Relaxed structures: Zr(0001) on CaO(001) (rock salt structure)

The metal film is strained to fit the substrate, and the learned potential PET-MAD placed it. DFT then relaxed the substrate's upper half and the film's two nearest planes, with the rest of the film rigid.

The interface (44 Ca, 44 O and 56 Zr atoms), relaxed in r2SCAN+rVV10:
144
Lattice="3.3798 10.1394 0 -10.1394 6.7596 0 0 0 28.8043" pbc="T T F"
O 0 -0.001 5.522
Ca -1.69 1.689 5.5
O -3.38 3.379 5.522
O 0 3.379 5.522
Ca -5.07 5.069 5.5
Ca -1.69 5.069 5.5
Ca 1.69 5.069 5.5
O -6.76 6.759 5.522
O -3.38 6.759 5.522
O 0 6.759 5.522
Ca -8.45 8.449 5.5
Ca -5.07 8.449 5.5
Ca -1.69 8.449 5.5
Ca 1.69 8.449 5.5
O -6.76 10.139 5.522
O -3.38 10.139 5.522
O 0 10.139 5.522
Ca -5.07 11.829 5.5
Ca -1.69 11.829 5.5
O -6.76 13.518 5.522
O -3.38 13.519 5.522
Ca -5.07 15.209 5.5
Ca 0 0 7.859
O -1.69 1.69 7.859
Ca -3.38 3.38 7.859
Ca 0 3.38 7.859
O -5.07 5.07 7.859
O -1.69 5.07 7.859
O 1.69 5.07 7.859
Ca -6.76 6.76 7.859
Ca -3.38 6.76 7.859
Ca 0 6.76 7.859
O -8.45 8.45 7.859
O -5.07 8.45 7.859
O -1.69 8.45 7.859
O 1.69 8.45 7.859
Ca -6.76 10.139 7.859
Ca -3.38 10.139 7.859
Ca 0 10.139 7.859
O -5.07 11.829 7.859
O -1.69 11.829 7.859
Ca -6.76 13.519 7.859
Ca -3.38 13.519 7.859
O -5.07 15.209 7.859
Ca -1.702 1.658 10.241
Ca -5.049 5.081 10.228
Ca -1.695 5.093 10.232
O 0.004 6.711 10.227
Ca 1.686 8.436 10.207
Ca -1.677 8.456 10.206
O 0.009 10.169 10.246
O -3.378 3.376 10.256
O -0.003 3.369 10.251
O -10.11 6.77 10.268
O -6.766 6.751 10.256
O -3.4 6.751 10.264
Ca -8.446 8.449 10.255
Ca -5.057 8.461 10.274
O -6.758 10.137 10.344
O -3.397 10.153 10.283
Ca -8.432 11.837 10.275
Ca -5.071 11.818 10.29
Ca -1.673 11.79 10.255
O -6.73 13.487 10.311
O -3.367 13.521 10.255
Ca -5.093 15.19 10.252
O -1.663 8.449 12.42
O 1.682 8.441 12.409
Ca -0.034 3.378 12.529
Ca -6.746 6.754 12.55
Ca -3.331 13.511 12.538
Ca -3.373 3.385 12.567
Ca -0.002 6.837 12.599
Ca 3.296 10.049 12.646
O -5.046 5.051 12.714
O -1.74 5.097 12.697
Ca -3.315 6.833 12.678
O -5.086 8.364 12.748
Ca -3.305 10.045 12.7
Ca 0.017 10.02 12.745
O -1.708 1.718 12.757
O 1.58 5.036 12.795
O -8.496 8.408 12.771
Ca -6.714 10.174 12.797
O -4.944 11.838 12.811
O -1.614 11.814 12.761
Ca -6.845 13.553 12.818
O -4.996 15.207 12.794
Zr -1.65 2.041 15.01
Zr -5.069 4.883 14.986
Zr -1.83 5.043 14.982
Zr -8.629 8.333 14.959
Zr -4.532 11.991 15.03
Zr -1.538 12.006 15.036
Zr -4.729 15.278 15.045
Zr 1.09 4.868 15.073
Zr -5.335 7.963 15.149
Zr -0.207 7.534 15.868
Zr 2.642 9.679 15.906
Zr -2.828 9.513 16.001
Zr -6.648 10.28 16.044
Zr -6.945 13.492 16.087
Zr -3.648 6.482 17.397
Zr -3.352 3.435 17.641
Zr 0.44 10.453 17.618
Zr -0.212 2.058 17.838
Zr -6.31 4.531 17.848
Zr -7.192 7.561 17.778
Zr -0.822 5.145 17.965
Zr -2.299 11.652 18.047
Zr -5.234 12.489 18.109
Zr -5.951 15.683 18.133
Zr 1.48 7.311 18.216
Zr -4.749 9.316 18.158
Zr -7.982 10.785 18.216
Zr -1.468 8.257 18.294
Zr -1.441 3.192 20.627
Zr -4.579 4.399 20.627
Zr 0.974 5.123 20.627
Zr -7.717 5.606 20.627
Zr -2.165 6.331 20.627
Zr -5.303 7.538 20.627
Zr 0.249 8.262 20.627
Zr -8.442 8.745 20.627
Zr -2.889 9.469 20.627
Zr 2.663 10.193 20.627
Zr -6.027 10.676 20.627
Zr -0.475 11.4 20.627
Zr -3.613 12.607 20.627
Zr -6.752 13.814 20.627
Zr -0.153 1.744 23.196
Zr -3.291 2.951 23.196
Zr -0.877 4.882 23.196
Zr -4.016 6.089 23.196
Zr 1.537 6.813 23.196
Zr -7.154 7.296 23.196
Zr -1.602 8.02 23.196
Zr -4.74 9.227 23.196
Zr 0.813 9.952 23.196
Zr -7.878 10.435 23.196
Zr -2.326 11.159 23.196
Zr -5.464 12.366 23.196
Zr -3.05 14.297 23.196
Zr -6.188 15.504 23.196

The strained film alone (56 Zr atoms), relaxed in r2SCAN+rVV10:
56
Lattice="3.3798 10.1394 0 -10.1394 6.7596 0 0 0 28.8043" pbc="T T F"
Zr -4.69 4.559 15.519
Zr 0.906 5.268 15.505
Zr -7.735 5.725 15.546
Zr -5.385 7.67 15.54
Zr 0.188 8.407 15.529
Zr -8.468 8.859 15.515
Zr -0.567 11.57 15.539
Zr -3.622 12.714 15.539
Zr -1.434 3.27 15.628
Zr -2.171 6.405 15.614
Zr -2.884 9.573 15.567
Zr 2.663 10.281 15.573
Zr -6.081 10.777 15.563
Zr -6.785 13.904 15.568
Zr -3.366 3.309 17.924
Zr 1.467 7.161 17.942
Zr 0.753 10.31 17.925
Zr -7.959 10.791 17.938
Zr -0.142 2.016 17.999
Zr -6.501 4.495 17.991
Zr -0.882 5.185 18.014
Zr -4.09 6.422 17.951
Zr -7.221 7.651 17.959
Zr -1.638 8.356 17.992
Zr -4.777 9.532 17.965
Zr -2.397 11.499 17.983
Zr -5.495 12.664 17.971
Zr -6.21 15.796 17.98
Zr -1.441 3.192 20.627
Zr -4.579 4.399 20.627
Zr 0.974 5.123 20.627
Zr -7.717 5.606 20.627
Zr -2.165 6.331 20.627
Zr -5.303 7.538 20.627
Zr 0.249 8.262 20.627
Zr -8.442 8.745 20.627
Zr -2.889 9.469 20.627
Zr 2.663 10.193 20.627
Zr -6.027 10.676 20.627
Zr -0.475 11.4 20.627
Zr -3.613 12.607 20.627
Zr -6.752 13.814 20.627
Zr -0.153 1.744 23.196
Zr -3.291 2.951 23.196
Zr -0.877 4.882 23.196
Zr -4.016 6.089 23.196
Zr 1.537 6.813 23.196
Zr -7.154 7.296 23.196
Zr -1.602 8.02 23.196
Zr -4.74 9.227 23.196
Zr 0.813 9.952 23.196
Zr -7.878 10.435 23.196
Zr -2.326 11.159 23.196
Zr -5.464 12.366 23.196
Zr -3.05 14.297 23.196
Zr -6.188 15.504 23.196

The substrate's slab alone (44 Ca and 44 O atoms), relaxed in r2SCAN+rVV10:
88
Lattice="3.3798 10.1394 0 -10.1394 6.7596 0 0 0 28.8043" pbc="T T F"
O 0 -0.001 5.522
Ca -1.69 1.689 5.5
O -3.38 3.379 5.522
O 0 3.379 5.522
Ca -5.07 5.069 5.5
Ca -1.69 5.069 5.5
Ca 1.69 5.069 5.5
O -6.76 6.759 5.522
O -3.38 6.759 5.522
O 0 6.759 5.522
Ca -8.45 8.449 5.5
Ca -5.07 8.449 5.5
Ca -1.69 8.449 5.5
Ca 1.69 8.449 5.5
O -6.76 10.139 5.522
O -3.38 10.139 5.522
O 0 10.139 5.522
Ca -5.07 11.829 5.5
Ca -1.69 11.829 5.5
O -6.76 13.518 5.522
O -3.38 13.519 5.522
Ca -5.07 15.209 5.5
Ca 0 0 7.859
O -1.69 1.69 7.859
Ca -3.38 3.38 7.859
Ca 0 3.38 7.859
O -5.07 5.07 7.859
O -1.69 5.07 7.859
O 1.69 5.07 7.859
Ca -6.76 6.76 7.859
Ca -3.38 6.76 7.859
Ca 0 6.76 7.859
O -8.45 8.45 7.859
O -5.07 8.45 7.859
O -1.69 8.45 7.859
O 1.69 8.45 7.859
Ca -6.76 10.139 7.859
Ca -3.38 10.139 7.859
Ca 0 10.139 7.859
O -5.07 11.829 7.859
O -1.69 11.829 7.859
Ca -6.76 13.519 7.859
Ca -3.38 13.519 7.859
O -5.07 15.209 7.859
O 0 0 10.268
Ca -1.69 1.69 10.257
O -3.38 3.38 10.268
O 0 3.38 10.268
Ca -5.07 5.07 10.257
Ca -1.69 5.07 10.257
Ca 1.69 5.07 10.257
O -6.76 6.76 10.268
O -3.38 6.76 10.268
O 0 6.76 10.268
Ca -8.45 8.449 10.257
Ca -5.07 8.449 10.257
Ca -1.69 8.449 10.257
Ca 1.69 8.449 10.257
O -6.76 10.139 10.268
O -3.38 10.139 10.268
O 0 10.139 10.268
Ca -5.07 11.829 10.257
Ca -1.69 11.829 10.257
O -6.76 13.519 10.268
O -3.38 13.519 10.268
Ca -5.07 15.209 10.257
Ca 0 0 12.62
O -1.69 1.69 12.596
Ca -3.38 3.38 12.62
Ca 0 3.38 12.62
O -5.07 5.069 12.596
O -1.69 5.07 12.596
O 1.69 5.07 12.596
Ca -6.76 6.759 12.62
Ca -3.38 6.759 12.62
Ca 0 6.759 12.62
O -8.45 8.449 12.596
O -5.07 8.449 12.596
O -1.69 8.449 12.596
O 1.69 8.449 12.596
Ca -6.76 10.139 12.62
Ca -3.38 10.139 12.62
Ca 0 10.139 12.62
O -5.07 11.829 12.596
O -1.69 11.829 12.596
Ca -6.76 13.519 12.62
Ca -3.38 13.519 12.62
O -5.07 15.209 12.596

The strained film alone (56 Zr atoms), relaxed in r2SCAN+rVV10:
56
Lattice="3.3798 10.1394 0 -10.1394 6.7596 0 0 0 28.8043" pbc="T T F"
Zr -1.8 2.995 14.941
Zr -4.938 4.202 14.941
Zr 0.614 4.926 14.941
Zr -8.076 5.409 14.94
Zr -2.524 6.133 14.94
Zr -5.662 7.34 14.94
Zr -0.11 8.064 14.941
Zr -8.801 8.547 14.941
Zr -3.248 9.271 14.941
Zr 2.304 9.996 14.94
Zr -6.387 10.478 14.941
Zr -0.834 11.203 14.941
Zr -3.972 12.41 14.941
Zr -7.111 13.617 14.94
Zr -0.544 1.755 17.357
Zr -3.683 2.962 17.357
Zr -1.268 4.893 17.357
Zr -4.407 6.1 17.357
Zr 1.146 6.824 17.357
Zr -7.545 7.307 17.357
Zr -1.993 8.031 17.357
Zr -5.131 9.239 17.357
Zr 0.421 9.963 17.357
Zr -8.269 10.446 17.357
Zr -2.717 11.17 17.357
Zr -5.855 12.377 17.357
Zr -3.441 14.308 17.357
Zr -6.579 15.515 17.357
Zr -1.769 2.9 20.022
Zr -4.908 4.107 20.022
Zr 0.645 4.832 20.022
Zr -2.494 6.039 20.022
Zr -5.632 7.246 20.022
Zr -0.079 7.97 20.022
Zr -8.77 8.453 20.022
Zr -3.218 9.177 20.022
Zr 2.335 9.901 20.022
Zr -6.356 10.384 20.022
Zr -0.804 11.108 20.022
Zr -3.942 12.316 20.022
Zr -7.08 13.523 20.022
Zr -4.666 15.454 20.022
Zr -0.482 1.452 22.591
Zr -3.62 2.659 22.591
Zr -1.206 4.59 22.591
Zr -4.344 5.797 22.591
Zr 1.208 6.522 22.591
Zr -7.483 7.004 22.591
Zr -1.93 7.729 22.591
Zr -5.069 8.936 22.591
Zr 0.484 9.66 22.591
Zr -8.207 10.143 22.591
Zr -2.654 10.867 22.591
Zr -5.793 12.074 22.591
Zr -3.379 14.005 22.591
Zr -6.517 15.213 22.591
